Relaxed point defects in BiCoC3O3 (I41/amd)

Each is one defect in a periodic cell, named by the atoms that it adds and removes. Nearby atoms may have rearranged, and its site needn't be the most stable one. Unless it was free, the lattice is the bulk crystal's, which may come from another functional.

Pd in place of one Co atom (Bi16C48Co15O48Pd, charge -1), loosely relaxed in r2SCAN+rVV10:
128
Lattice="-7.6571 -7.6571 -4.5168 7.6571 -7.6571 4.5168 -7.6571 -7.6571 13.5504" pbc="T T T"
C -6.043 -7.335 -2.314
O -5.188 -8.093 -2.213
Co -5.431 -11.489 -0.306
Bi -7.63 -9.873 -0.08
O -3.766 -6.165 -0.094
C -4.38 -12.865 0.007
C -4.38 -10.117 0.03
C -4.475 -5.276 0.123
C 0.117 -9.534 0.246
O -3.616 -9.275 0.241
O 0.027 -5.849 0.903
O -0.111 -1.944 0.926
O -2.056 -3.956 1.302
O 2.05 -3.807 1.305
Pd -0.02 -13.958 1.854
Co 0.216 -9.302 1.989
O -5.38 -7.5 2.144
C -1.629 -15.005 2.323
Bi -1.516 -11.431 2.338
Bi 2.236 -11.235 2.259
C -6.241 -8.254 2.311
C -1.156 -8.25 2.276
C 1.577 -8.229 2.259
Bi -9.248 -11.503 2.412
Bi -5.968 -11.481 2.405
O 2.365 -7.394 2.42
O -2.466 -15.76 2.53
O -2.031 -7.513 2.459
C -2.02 -3.912 2.456
C 2.059 -3.821 2.462
Co -7.612 -13.67 2.649
Co -7.626 -9.293 2.625
Co -2.158 -3.877 4.208
C -7.602 -13.511 4.394
C -7.632 -9.431 4.372
O -3.983 -9.181 4.435
Bi 0.06 -5.487 4.448
O -3.985 -13.677 4.482
C -3.188 -5.265 4.527
C -12.113 -12.867 4.58
Bi -0.04 -13.029 4.676
C -3.25 -12.805 4.692
C -3.234 -10.037 4.656
Bi 0.067 -9.871 4.698
O 4.01 -9.204 4.728
O -3.951 -6.116 4.704
O 4.041 -6.055 4.716
O -3.975 -16.986 4.776
C 3.279 -10.103 4.774
Co 2.228 -11.498 4.998
Co -2.22 -11.42 5.021
O -7.646 -9.389 5.528
O -7.595 -13.538 5.55
O -9.586 -11.503 5.614
O -5.691 -11.43 5.711
Co -7.642 -16.936 6.423
C -9.03 -15.893 6.713
O -2.244 -15.184 6.687
C 2.062 -11.515 6.736
O -2.214 -7.795 6.706
O 2.29 -7.81 6.718
C -6.269 -7.024 6.725
C -6.25 -15.909 6.754
C -1.37 -15.926 6.842
C -9.642 -11.487 6.773
C -1.994 -11.418 6.751
O -5.378 -15.172 6.938
O -9.892 -15.139 6.875
C -5.669 -11.428 6.872
O -5.409 -7.772 6.921
C -1.347 -7.047 6.869
C 1.431 -7.05 6.871
O 2.047 -11.515 7.895
O -1.946 -11.433 7.91
O 0.03 -13.52 7.999
O 0.076 -9.433 8.039
Co -9.894 -11.449 8.5
Co -5.473 -11.432 8.608
C -10.91 -12.851 8.81
O -3.67 -16.923 8.905
Bi -7.68 -13.078 8.888
Bi -7.707 -9.844 8.878
O -3.692 -6.061 8.918
O -11.644 -13.727 9
C -4.446 -12.811 8.951
C -4.448 -10.061 8.991
C -4.442 -17.766 9.09
Bi -7.679 -17.491 9.133
C 4.449 -10.167 9.068
O -3.691 -13.667 9.16
C 0.024 -13.486 9.157
C 0.048 -9.439 9.197
O -3.684 -9.22 9.226
Co -5.499 -19.139 9.392
Co 0.006 -13.647 10.899
O -5.53 -15.519 11.037
C -9.739 -19.098 11.071
C -5.677 -19.138 11.137
O -9.956 -15.511 11.076
Bi -1.642 -11.445 11.138
O -5.602 -7.515 11.113
C -6.367 -14.737 11.233
C -1.396 -14.673 11.169
Bi 1.636 -11.458 11.196
Bi -9.694 -11.35 11.229
O -2.266 -15.423 11.299
C -9.131 -14.711 11.251
Bi -6.183 -11.481 11.325
C -6.476 -8.257 11.295
Co -7.735 -13.7 11.558
Co -7.875 -9.271 11.591
O -9.751 -19.082 12.229
O -5.681 -19.141 12.294
O -7.741 -21.059 12.365
O -7.657 -17.162 12.646
C -3.264 -17.686 13.206
O -3.979 -16.779 13.274
O -4.035 -13.676 13.298
C -7.705 -13.486 13.294
C -7.834 -9.552 13.318
O -4.033 -9.244 13.284
C -7.696 -21.143 13.51
C -3.272 -12.833 13.507
C -3.267 -10.085 13.494
Bi -0.041 -13.102 13.622
Co -2.223 -11.459 13.84
O -2.372 -15.031 15.632
C -1.57 -15.853 15.804

Pd in place of one Co atom (Bi16C48Co15O48Pd, charge +1), loosely relaxed in r2SCAN+rVV10:
128
Lattice="-7.6571 -7.6571 -4.5168 7.6571 -7.6571 4.5168 -7.6571 -7.6571 13.5504" pbc="T T T"
C -6.011 -7.307 -2.317
O -5.16 -8.052 -2.161
Co -5.415 -11.473 -0.268
O -3.69 -6.092 -0.09
C -4.358 -12.846 0.027
Bi -7.618 -9.856 -0.027
C -4.372 -10.105 0.084
C -4.414 -5.212 0.094
O -3.576 -13.683 0.2
C 0.057 -9.397 0.236
O -3.603 -9.267 0.311
O 0.082 -5.856 0.966
O -0.004 -1.844 0.967
O -2 -3.879 1.318
O 2.054 -3.79 1.343
Pd 0.031 -13.831 1.842
Co 0.056 -9.252 1.995
C -1.577 -14.955 2.238
Bi -1.583 -11.382 2.233
Bi 1.674 -11.401 2.239
O -5.425 -7.469 2.195
C -1.317 -8.187 2.292
C 1.437 -8.199 2.301
O -2.433 -15.691 2.403
Bi -9.285 -11.488 2.438
C -6.268 -8.24 2.389
Bi -5.99 -11.474 2.453
O -2.173 -7.429 2.458
O 2.296 -7.449 2.479
C -1.975 -3.855 2.476
C 2.064 -3.8 2.499
Co -7.629 -13.667 2.688
Co -7.645 -9.295 2.689
Co -2.132 -3.832 4.224
O -3.897 -13.704 4.391
C -7.643 -13.479 4.432
C -7.682 -9.488 4.433
O -3.931 -9.188 4.421
C -12.134 -12.875 4.504
O 4.037 -9.234 4.455
Bi 0.053 -5.457 4.481
C -3.173 -5.218 4.536
C -3.169 -12.831 4.593
C 3.279 -10.088 4.626
C -3.182 -10.047 4.605
O -3.944 -16.922 4.732
Bi 0.033 -13.049 4.71
Bi 0.054 -9.781 4.726
O -3.932 -6.073 4.712
Co 2.214 -11.463 4.918
Co -2.133 -11.433 4.91
O -7.655 -13.457 5.589
O -7.716 -9.517 5.589
O -9.754 -11.52 5.748
O -5.603 -11.459 5.72
C -6.324 -7.049 6.626
C -9.067 -15.903 6.655
C -6.299 -15.905 6.677
O -2.202 -15.138 6.651
C 2.09 -11.469 6.669
C -2.032 -11.42 6.663
O -2.191 -7.824 6.679
O 2.264 -7.803 6.676
O -9.926 -15.151 6.842
O -5.476 -7.814 6.815
C -1.363 -15.905 6.866
O -5.44 -15.154 6.868
C -9.741 -11.514 6.905
C -5.66 -11.471 6.878
C -1.349 -7.057 6.879
C 1.411 -7.046 6.884
O 2.119 -11.483 7.823
O -2.08 -11.412 7.817
O -0.023 -13.403 7.928
O 0.043 -9.515 7.967
Co -5.527 -11.483 8.624
Co -9.901 -11.509 8.652
O -11.688 -16.9 8.813
O -3.692 -16.928 8.848
O -3.72 -6.073 8.831
Bi -7.695 -13.135 8.883
C -4.475 -12.862 8.929
C -4.503 -10.086 8.949
Bi -7.718 -9.868 8.876
C -4.46 -17.774 9.029
C -10.939 -12.892 8.969
Bi -7.68 -17.492 9.071
O -3.711 -13.713 9.105
C -0.035 -13.439 9.088
C 4.474 -10.116 9.062
C 0.008 -9.486 9.127
O -3.76 -9.222 9.142
O -11.704 -13.741 9.159
Co -5.519 -19.148 9.336
Co -0.04 -13.65 10.825
Co -0.023 -9.291 10.865
C -5.699 -19.153 11.079
C -9.683 -19.067 11.074
O -5.422 -15.481 11.082
Bi -1.68 -11.465 11.126
Bi 1.606 -11.483 11.134
O -5.494 -7.49 11.091
O -9.881 -15.51 11.159
C -1.424 -14.692 11.154
C -9.03 -14.741 11.324
C -6.273 -14.721 11.274
Bi -6.038 -11.491 11.344
C -6.331 -8.267 11.28
O -2.275 -15.446 11.365
Bi -9.315 -11.522 11.361
Co -7.656 -13.684 11.614
Co -7.7 -9.321 11.617
O -5.706 -19.161 12.239
O -9.667 -19.018 12.233
O -7.776 -21.137 12.295
O -7.603 -17.05 12.633
C -7.69 -21.174 13.433
O -4.024 -13.71 13.405
C -7.611 -13.509 13.359
C -7.677 -9.505 13.357
C -3.295 -17.794 13.494
C -3.266 -10.092 13.518
Bi -0.044 -13.115 13.559
C -3.264 -12.853 13.569
O -4.071 -16.958 13.7
Co -2.218 -11.463 13.851
O -2.313 -15.218 15.645
C -1.444 -15.962 15.821

Pd in place of one Co atom (Bi16C48Co15O48Pd, charge -3), loosely relaxed in r2SCAN+rVV10:
128
Lattice="-7.6571 -7.6571 -4.5168 7.6571 -7.6571 4.5168 -7.6571 -7.6571 13.5504" pbc="T T T"
C -6.039 -7.389 -2.389
O -5.2 -8.11 -2.092
Co -5.418 -11.616 -0.157
O -3.694 -5.985 -0.155
Bi -7.632 -9.971 0.046
C 0.017 -9.478 0.031
C -4.439 -5.105 -0.032
C -4.404 -13.006 0.147
C -4.401 -10.234 0.159
O -3.634 -9.378 0.332
O 0.034 -2.047 1.114
O 0.045 -5.691 1.17
O -2.131 -3.876 1.42
O 2.181 -3.864 1.464
Pd 0.025 -13.981 1.63
Co 0.02 -9.232 1.769
C -1.369 -8.186 2.033
C 1.416 -8.198 2.046
C -1.559 -15.042 2.15
Bi -1.548 -11.412 2.132
Bi 1.604 -11.424 2.138
O -5.457 -7.451 2.117
O -2.253 -7.452 2.168
O 2.298 -7.466 2.205
O -2.4 -15.762 2.445
C -6.295 -8.212 2.37
Bi -9.283 -11.465 2.491
Bi -6.045 -11.466 2.508
C -2.027 -3.937 2.574
C 2.091 -3.926 2.617
Co -7.663 -9.243 2.747
Co -7.672 -13.68 2.885
Co -2.183 -3.967 4.313
O -3.94 -13.596 4.35
O -4.016 -9.085 4.356
O 4.035 -9.114 4.399
Bi 0.018 -12.952 4.504
C -12.119 -12.728 4.453
C -3.193 -12.718 4.479
C 3.245 -9.956 4.511
C -3.22 -9.916 4.491
C -7.68 -9.465 4.483
Bi 0 -9.369 4.516
C -7.697 -13.414 4.61
C -3.217 -5.352 4.599
O -3.941 -17.009 4.746
O -4.019 -6.182 4.709
Bi 0.008 -5.82 4.66
Co -2.193 -11.306 4.771
Co 2.219 -11.348 4.776
O 4.049 -6.184 4.804
O -7.69 -9.545 5.64
O -7.714 -13.339 5.766
O -5.579 -11.463 5.855
O -9.804 -11.443 5.909
C -6.282 -15.873 6.434
C -9.087 -15.899 6.462
C -2.041 -11.357 6.51
C 2.065 -11.384 6.513
O -9.977 -15.176 6.626
O -5.396 -15.136 6.556
O -2.191 -15.096 6.597
C -6.31 -7.068 6.611
C -1.364 -15.864 6.862
O -5.468 -7.828 6.854
C -5.669 -11.54 7.012
O -2.296 -7.785 6.962
O 2.276 -7.779 6.995
C -9.725 -11.525 7.064
C -1.414 -7.05 7.12
C 1.389 -7.047 7.143
O 2.149 -11.454 7.666
O -2.124 -11.44 7.661
O 0.002 -9.608 7.812
O -0.004 -13.353 7.854
Co -5.482 -11.598 8.744
O -11.699 -16.801 8.837
O -3.632 -16.775 8.78
Co -9.897 -11.584 8.8
C -4.436 -17.601 8.925
Bi -7.648 -17.093 8.911
O -3.707 -5.947 8.855
C -0.011 -13.437 9.014
C -4.451 -12.988 9.01
C -4.477 -10.197 9.035
Bi -7.69 -9.916 9.049
C -0.014 -9.522 8.97
O -3.649 -13.82 9.119
Bi -7.656 -13.511 9.09
C -10.906 -12.982 9.09
C 4.466 -10.228 9.124
Co -5.465 -18.981 9.239
O -11.7 -13.821 9.226
O -3.725 -9.323 9.168
Co -0.017 -13.694 10.739
Co -0.019 -9.254 10.69
C -9.691 -19.021 10.987
C -5.636 -18.999 10.974
C -1.391 -14.716 11.123
Bi -1.627 -11.472 11.089
Bi 1.574 -11.466 11.077
O -5.45 -7.469 11.157
O -9.918 -15.461 11.437
O -5.35 -15.46 11.414
O -2.239 -15.468 11.369
Bi -6.04 -11.489 11.425
C -6.287 -8.234 11.399
Bi -9.251 -11.49 11.454
C -9.033 -14.725 11.574
C -6.234 -14.725 11.557
Co -7.635 -13.698 11.84
Co -7.65 -9.267 11.793
O -9.774 -19.062 12.147
O -5.549 -19.057 12.131
O -7.653 -20.95 12.16
O -7.648 -17.214 12.429
C -7.642 -21.105 13.296
O -3.976 -13.649 13.408
Bi -0.007 -13.017 13.474
C -3.22 -12.773 13.51
C -3.243 -9.979 13.472
C -7.63 -9.578 13.507
C -3.251 -17.855 13.639
C -7.617 -13.429 13.563
O -4.021 -17 13.807
Co -2.22 -11.363 13.772
O -2.226 -15.142 15.751
C -1.371 -15.899 15.96

Pd in place of one Co atom (Bi16C48Co15O48Pd, charge -2, atomic moments summing to 0.7 μB), loosely relaxed in r2SCAN+rVV10:
128
Lattice="-7.6571 -7.6571 -4.5168 7.6571 -7.6571 4.5168 -7.6571 -7.6571 13.5504" pbc="T T T"
C -6.019 -7.355 -2.385
O -5.179 -8.125 -2.244
Co -5.453 -11.529 -0.264
O -3.745 -6.152 -0.066
C -4.401 -12.9 0.036
Bi -7.652 -9.863 -0.009
C -4.42 -10.146 0.057
C -4.452 -5.254 0.125
C 0.138 -9.562 0.156
O -3.656 -9.294 0.242
O 0.068 -5.851 0.878
O -0.136 -1.974 0.923
O -2.021 -4.003 1.352
O 2.028 -3.807 1.354
Pd 0.016 -13.967 1.761
Co 0.241 -9.308 1.888
C 1.595 -8.219 2.148
C -1.14 -8.259 2.158
O -5.4 -7.492 2.199
C -1.578 -15.01 2.284
Bi -1.459 -11.426 2.314
Bi 2.23 -11.268 2.259
O -2.03 -7.531 2.299
O 2.399 -7.399 2.303
Bi -9.25 -11.497 2.423
Bi -5.98 -11.467 2.428
C -6.261 -8.245 2.377
O -2.443 -15.72 2.532
C -1.985 -3.964 2.508
C 2.01 -3.846 2.512
Co -7.642 -9.282 2.707
Co -7.611 -13.673 2.763
Co -2.167 -3.918 4.25
C -7.658 -9.445 4.443
O -3.923 -9.134 4.415
O -3.94 -13.633 4.503
C -7.585 -13.472 4.493
Bi 0.042 -5.638 4.538
Bi -0.005 -13.043 4.604
C -12.148 -12.882 4.568
C -3.17 -9.991 4.619
Bi 0.094 -9.72 4.613
C -3.196 -5.298 4.575
C -3.192 -12.763 4.678
O 4.041 -9.193 4.741
O -3.983 -6.133 4.746
O 4.046 -6.077 4.714
O -3.984 -17.019 4.764
C 3.298 -10.083 4.784
Co 2.245 -11.477 4.975
Co -2.16 -11.376 4.979
O -9.644 -11.517 5.61
O -7.681 -9.425 5.603
O -7.563 -13.464 5.652
O -5.624 -11.373 5.703
C -9.024 -15.878 6.686
C -6.244 -15.908 6.748
O -2.261 -15.188 6.728
C 2.039 -11.513 6.705
C -1.934 -11.366 6.704
C -6.299 -7.022 6.71
O -9.885 -15.12 6.842
C -9.666 -11.492 6.77
O 2.327 -7.768 6.829
C -1.382 -15.922 6.897
O -5.368 -15.178 6.936
C -5.628 -11.387 6.864
O -5.44 -7.77 6.913
O -2.223 -7.794 6.852
C -1.347 -7.052 6.998
C 1.446 -7.032 6.979
O 2.026 -11.539 7.864
O -1.923 -11.379 7.866
O -0.007 -13.498 7.983
O 0.121 -9.443 8.024
Co -9.902 -11.453 8.494
Co -5.446 -11.412 8.599
C -10.885 -12.875 8.807
O -3.699 -16.921 8.912
Bi -7.649 -13.069 8.891
C -4.423 -12.792 8.936
Bi -7.698 -9.85 8.88
O -3.736 -6.088 8.93
O -11.604 -13.767 8.978
C -4.44 -10.037 9.007
C -4.468 -17.768 9.082
Bi -7.694 -17.486 9.118
O -3.666 -13.648 9.14
C -0.005 -13.477 9.14
C 4.451 -10.202 9.083
C 0.073 -9.437 9.18
O -3.684 -9.193 9.255
Co -5.52 -19.146 9.381
Co -0.019 -13.638 10.884
Co 0.018 -9.269 10.923
C -9.792 -19.068 11.042
O -5.5 -15.542 11.006
C -5.682 -19.159 11.124
O -9.944 -15.511 11.064
Bi -1.656 -11.438 11.109
O -5.643 -7.492 11.13
C -6.338 -14.759 11.203
C -9.11 -14.716 11.232
C -1.419 -14.665 11.155
Bi 1.627 -11.473 11.177
Bi -9.764 -11.329 11.23
O -2.292 -15.41 11.293
Bi -6.192 -11.484 11.315
C -6.507 -8.248 11.305
Co -7.702 -13.727 11.536
Co -7.896 -9.273 11.591
O -9.826 -19.037 12.198
O -7.816 -21.003 12.302
O -5.654 -19.182 12.281
O -7.643 -17.209 12.553
C -3.269 -17.692 13.206
O -4.062 -9.231 13.243
O -3.989 -16.787 13.259
O -4.063 -13.675 13.286
C -7.671 -13.499 13.27
C -7.857 -9.574 13.316
C -7.717 -21.106 13.443
C -3.302 -12.828 13.484
C -3.298 -10.073 13.454
Bi -0.075 -13.095 13.6
Co -2.26 -11.447 13.81
O -2.376 -15.031 15.59
C -1.587 -15.86 15.784

Pd in place of one Co atom (Bi16C48Co15O48Pd, atomic moments summing to 0.7 μB), loosely relaxed in r2SCAN+rVV10:
128
Lattice="-7.6571 -7.6571 -4.5168 7.6571 -7.6571 4.5168 -7.6571 -7.6571 13.5504" pbc="T T T"
C -6.022 -7.362 -2.366
O -5.168 -8.094 -2.161
Co -5.444 -11.562 -0.227
O -3.662 -6.02 -0.147
Bi -7.636 -9.894 0.017
C -4.401 -5.147 0.03
C -4.399 -12.941 0.068
C -4.407 -10.185 0.091
C 0.023 -9.461 0.117
O -3.641 -9.334 0.281
O 0.052 -5.834 0.97
O -0.001 -1.937 0.974
O -2.019 -3.902 1.377
O 2.064 -3.862 1.388
Pd 0.027 -13.923 1.734
Co 0.041 -9.266 1.864
C 1.426 -8.214 2.142
C -1.567 -15.011 2.214
Bi -1.557 -11.411 2.215
Bi 1.629 -11.427 2.205
C -1.338 -8.206 2.155
O -5.429 -7.474 2.178
O -2.204 -7.457 2.311
O 2.297 -7.47 2.3
O -2.42 -15.738 2.445
C -6.274 -8.237 2.389
Bi -9.28 -11.481 2.466
Bi -5.996 -11.473 2.472
C -1.984 -3.912 2.536
C 2.034 -3.89 2.546
Co -7.65 -9.282 2.727
Co -7.632 -13.653 2.825
Co -2.159 -3.906 4.279
O 4.08 -9.188 4.413
O -3.915 -9.11 4.416
O -3.896 -13.632 4.458
C -12.151 -12.869 4.511
C -7.677 -9.479 4.464
C -7.64 -13.418 4.555
Bi 0.056 -13.014 4.605
C -3.15 -12.76 4.602
C -3.15 -9.963 4.573
C 3.293 -10.024 4.566
Bi 0.073 -9.559 4.62
Bi 0.022 -5.625 4.596
C -3.209 -5.279 4.588
O -4.001 -6.11 4.749
O 4.046 -6.123 4.73
O -3.957 -16.985 4.778
Co 2.236 -11.397 4.849
Co -2.121 -11.355 4.877
O -7.706 -9.519 5.623
O -7.646 -13.366 5.714
O -5.551 -11.391 5.749
O -9.8 -11.478 5.763
C -1.966 -11.352 6.619
C 2.072 -11.421 6.593
C -6.329 -7.045 6.648
C -9.065 -15.892 6.653
C -6.3 -15.898 6.684
O -2.209 -15.134 6.676
O -9.922 -15.138 6.844
C -1.364 -15.896 6.888
O -5.443 -15.145 6.879
C -9.746 -11.489 6.919
C -5.616 -11.427 6.904
O -5.489 -7.81 6.867
O -2.223 -7.795 6.874
O 2.307 -7.752 6.88
C -1.358 -7.046 7.047
C 1.425 -7.022 7.051
O 2.104 -11.469 7.748
O -2.028 -11.375 7.775
O -0.006 -13.404 7.924
O 0.074 -9.503 7.968
Co -9.877 -11.499 8.667
Co -5.495 -11.467 8.651
O -11.714 -16.908 8.796
O -3.728 -16.895 8.84
Bi -7.668 -13.122 8.89
C -4.445 -12.85 8.939
Bi -7.694 -9.857 8.897
O -3.742 -6.077 8.875
C -4.486 -17.753 9.011
C -10.901 -12.896 8.973
C -4.472 -10.076 8.993
Bi -7.704 -17.497 9.068
O -11.648 -13.762 9.148
O -3.683 -13.704 9.106
C -0.022 -13.442 9.082
C 4.463 -10.182 9.109
C 0.024 -9.471 9.124
O -3.731 -9.212 9.196
Co -5.531 -19.135 9.32
Co -0.042 -13.649 10.823
Co -0.023 -9.28 10.865
C -9.747 -19.102 11.044
C -5.672 -19.139 11.066
O -9.883 -15.505 11.146
O -5.43 -15.489 11.085
C -1.424 -14.692 11.142
Bi -1.671 -11.457 11.093
Bi 1.606 -11.48 11.118
O -5.486 -7.482 11.12
O -2.275 -15.449 11.347
C -9.034 -14.737 11.319
C -6.28 -14.728 11.282
C -6.321 -8.262 11.308
Bi -9.312 -11.523 11.379
Bi -6.027 -11.49 11.362
Co -7.657 -13.685 11.617
Co -7.686 -9.323 11.628
O -7.756 -21.069 12.231
O -5.628 -19.152 12.223
O -9.769 -19.077 12.201
O -7.651 -17.149 12.512
O -4.029 -13.729 13.344
C -7.696 -21.157 13.372
C -7.628 -13.504 13.364
C -7.671 -9.544 13.367
C -3.265 -17.778 13.497
Bi -0.053 -13.108 13.548
C -3.276 -12.867 13.516
C -3.29 -10.1 13.493
O -4.03 -16.927 13.671
Co -2.244 -11.474 13.815
O -2.277 -15.198 15.632
C -1.42 -15.951 15.827

B in place of one C atom (BBi16C47Co16O48, charge -1), loosely relaxed in r2SCAN+rVV10:
128
Lattice="-7.6571 -7.6571 -4.5168 7.6571 -7.6571 4.5168 -7.6571 -7.6571 13.5504" pbc="T T T"
C -6.346 -7.033 -2.57
O -5.494 -7.814 -2.445
O -2.159 -11.307 -1.128
Co -5.582 -11.436 -0.416
O -3.707 -6.1 -0.309
Bi -7.769 -9.813 -0.152
C -4.532 -12.819 -0.124
C -4.576 -10.026 -0.099
C -4.483 -5.264 -0.095
C -0.031 -9.448 0.096
O -3.854 -9.142 0.083
O -0.034 -5.799 1.027
O -0.088 -1.908 1.031
O -2.144 -3.885 1.249
O 2.015 -3.803 1.198
Co -0.049 -13.621 1.788
Co -0.05 -9.29 1.832
C -1.427 -14.676 1.943
Bi -1.673 -11.515 2.031
Bi 1.565 -11.53 2.02
O -2.287 -15.447 2.078
O -5.477 -7.478 2.08
C -1.434 -8.26 2.175
C 1.325 -8.254 2.183
C -6.329 -8.242 2.249
Bi -9.339 -11.48 2.336
Bi -6.076 -11.472 2.303
O -2.283 -7.499 2.386
O 2.171 -7.489 2.386
C -2.133 -3.854 2.406
C 1.951 -3.789 2.354
Co -7.704 -9.291 2.577
O -4.041 -13.77 4.246
O 3.938 -9.332 4.235
Co -2.282 -3.821 4.154
C -7.649 -13.537 4.31
C -7.641 -9.419 4.327
O -4.03 -9.305 4.323
C -3.275 -12.922 4.449
C 3.172 -10.177 4.448
Bi -0.087 -5.444 4.362
Bi -0.048 -13.214 4.456
C -3.272 -10.165 4.499
Bi -0.05 -9.94 4.533
C -3.316 -5.206 4.49
O -4.09 -16.889 4.583
O 3.875 -6.026 4.555
C -12.037 -12.842 4.72
O -4.059 -6.069 4.696
Co -2.239 -11.553 4.796
Co 2.138 -11.556 4.775
O -7.611 -13.569 5.467
O -7.58 -9.365 5.482
O -5.651 -11.502 5.814
O -9.54 -11.439 5.778
Co -7.605 -16.968 6.513
C -2.003 -11.583 6.536
C 1.954 -11.571 6.523
O 2.16 -7.841 6.504
O -2.276 -7.839 6.639
O -2.296 -15.145 6.659
C 1.325 -7.069 6.719
C -8.983 -15.921 6.812
C -6.22 -15.928 6.8
C -1.437 -15.903 6.818
C -1.427 -7.07 6.798
C -9.553 -11.447 6.936
O -5.369 -15.159 6.963
O -9.828 -15.145 6.973
C -5.597 -11.499 6.97
C -6.214 -7.054 6.98
Co -0.041 -6.02 7.079
O -5.354 -7.812 7.156
O -1.945 -11.599 7.694
O 1.946 -11.576 7.682
O 0.003 -9.474 8.127
O 0.022 -13.653 8.235
Co -9.746 -11.469 8.679
Co -5.383 -11.498 8.713
O -11.584 -16.904 8.856
C 4.325 -10.092 8.948
O -3.617 -16.883 8.972
Bi -7.578 -13.123 8.958
C -4.344 -12.882 9.041
C -10.802 -12.85 8.955
C -4.312 -10.134 9.023
Bi -7.558 -9.843 8.969
O -3.618 -6.035 9.046
O -11.566 -13.703 9.111
C -4.374 -17.733 9.187
Bi -7.607 -17.472 9.244
O -3.589 -13.734 9.247
O -3.532 -9.301 9.213
C 0.028 -9.493 9.283
C 0.044 -13.596 9.391
Co -5.409 -19.106 9.546
O -9.852 -15.447 11.121
Co 0.058 -13.701 11.141
O -5.342 -15.45 11.246
O -5.344 -7.542 11.207
C -9.725 -19.03 11.272
C -5.544 -19.037 11.29
C -8.992 -14.702 11.331
Bi -1.566 -11.526 11.323
Bi 1.676 -11.522 11.345
C -6.213 -14.703 11.403
Bi -9.248 -11.487 11.399
Bi -5.965 -11.483 11.425
C -6.222 -8.269 11.403
C -1.319 -14.721 11.49
O -2.178 -15.485 11.646
Co -7.61 -13.669 11.679
Co -7.615 -9.312 11.686
O -7.65 -20.989 12.214
O -5.502 -18.975 12.444
O -7.66 -17.103 12.486
B -7.681 -21.061 13.449
C -7.655 -13.477 13.42
C -7.678 -9.517 13.427
C -3.116 -17.738 13.546
O -3.925 -13.703 13.516
C -3.176 -10.087 13.635
C -3.168 -12.851 13.718
O -3.857 -16.88 13.771
Bi 0.049 -13.083 13.994
Co -2.15 -11.454 14.042
O -2.216 -15.187 15.717
C -1.343 -15.922 15.896

B in place of one C atom (BBi16C47Co16O48, charge +1), loosely relaxed in r2SCAN+rVV10:
128
Lattice="-7.6571 -7.6571 -4.5168 7.6571 -7.6571 4.5168 -7.6571 -7.6571 13.5504" pbc="T T T"
O -5.394 -7.86 -2.486
C -6.277 -7.116 -2.528
O -2.073 -11.417 -1.127
Co -5.548 -11.438 -0.416
Bi -7.714 -9.805 -0.175
O -3.707 -6.147 -0.213
C -4.511 -12.831 -0.121
C -4.504 -10.051 -0.104
C -4.459 -5.29 -0.046
B -0.014 -13.614 0.084
C -0.041 -9.449 0.142
O -3.752 -9.194 0.089
O -0.047 -5.853 0.995
O -0.059 -1.91 1.004
O -2.141 -3.874 1.238
O 2.007 -3.849 1.194
Co -0.046 -9.325 1.891
O -2.369 -15.508 2.007
C -1.484 -14.767 1.972
Co -0.049 -13.754 1.965
Bi -1.657 -11.549 2.079
Bi 1.559 -11.547 2.059
O -5.432 -7.42 2.065
C -1.44 -8.283 2.193
C 1.347 -8.279 2.184
C -6.292 -8.179 2.217
Bi -9.32 -11.438 2.34
Bi -6.078 -11.442 2.295
C 1.979 -3.814 2.35
O -2.29 -7.521 2.373
O 2.195 -7.513 2.351
C -2.118 -3.836 2.394
Co -7.684 -9.216 2.521
Co -2.254 -3.789 4.143
O -4.042 -13.777 4.306
C -7.654 -13.512 4.312
C -7.639 -9.361 4.272
O 3.927 -9.28 4.273
O -4.003 -9.246 4.388
Bi -0.058 -5.427 4.366
Bi -0.039 -13.085 4.545
C -3.288 -12.923 4.489
C 3.195 -10.148 4.473
C -3.293 -5.173 4.475
O -4.042 -16.844 4.608
C -3.271 -10.122 4.55
Bi -0.037 -9.864 4.57
O 3.885 -6.045 4.569
C -12.027 -12.861 4.711
O -4.041 -6.035 4.664
Co -2.233 -11.529 4.804
Co 2.154 -11.542 4.773
O -7.594 -9.353 5.427
O -7.624 -13.559 5.466
O -5.641 -11.476 5.791
O -9.548 -11.43 5.769
Co -7.62 -16.964 6.542
C 2.038 -11.48 6.528
O 2.147 -7.835 6.521
O -2.282 -15.067 6.64
C -2.069 -11.499 6.555
O -2.246 -7.817 6.611
C 1.327 -7.044 6.73
C -9.009 -15.92 6.836
C -6.229 -15.92 6.817
C -1.426 -15.832 6.78
C -1.414 -7.033 6.787
C -5.606 -11.479 6.95
C -9.586 -11.44 6.926
C -6.2 -7.075 6.889
O -9.858 -15.151 6.994
O -5.375 -15.154 6.964
O -5.33 -7.827 7.016
Co -0.031 -5.981 7.074
O -2.003 -11.499 7.706
O 2.015 -11.457 7.68
O 0.031 -13.515 8.223
O -0.009 -9.451 8.154
Co -9.779 -11.462 8.671
Co -5.413 -11.485 8.693
O -11.593 -16.941 8.9
Bi -7.607 -13.109 8.932
C -10.837 -12.844 8.947
O -3.629 -16.896 8.984
C -4.365 -12.867 9.01
C -4.351 -10.114 9.014
C 4.366 -10.051 8.96
Bi -7.594 -9.841 8.957
O -3.605 -6.049 9.035
O -11.605 -13.69 9.121
C -4.379 -17.75 9.197
O -3.6 -13.712 9.207
O -3.576 -9.278 9.208
Bi -7.624 -17.518 9.253
C 0.012 -9.467 9.311
C 0.043 -13.542 9.381
Co -5.424 -19.132 9.525
O -9.879 -15.454 11.113
Co 0.054 -13.703 11.128
O -5.361 -15.466 11.208
O -5.341 -7.552 11.202
C -9.692 -19.114 11.268
C -5.582 -19.088 11.272
C -9.015 -14.709 11.306
Bi -1.577 -11.518 11.335
C -6.226 -14.714 11.364
C -1.341 -14.741 11.42
Bi -9.249 -11.488 11.378
Bi -5.979 -11.496 11.405
Bi 1.665 -11.507 11.352
C -6.222 -8.277 11.382
O -2.206 -15.496 11.554
Co -7.626 -13.68 11.643
Co -7.622 -9.32 11.66
O -7.64 -21.156 12.413
O -5.597 -19.038 12.427
O -7.686 -17.084 12.537
C -7.667 -13.51 13.387
C -7.666 -9.524 13.397
C -3.17 -17.742 13.522
O -3.937 -13.742 13.519
O -3.934 -16.9 13.739
C -3.178 -12.893 13.719
C -3.187 -10.127 13.668
Bi 0.048 -13.108 13.9
Co -2.141 -11.499 14.034
O -2.236 -15.201 15.708
C -1.355 -15.929 15.878
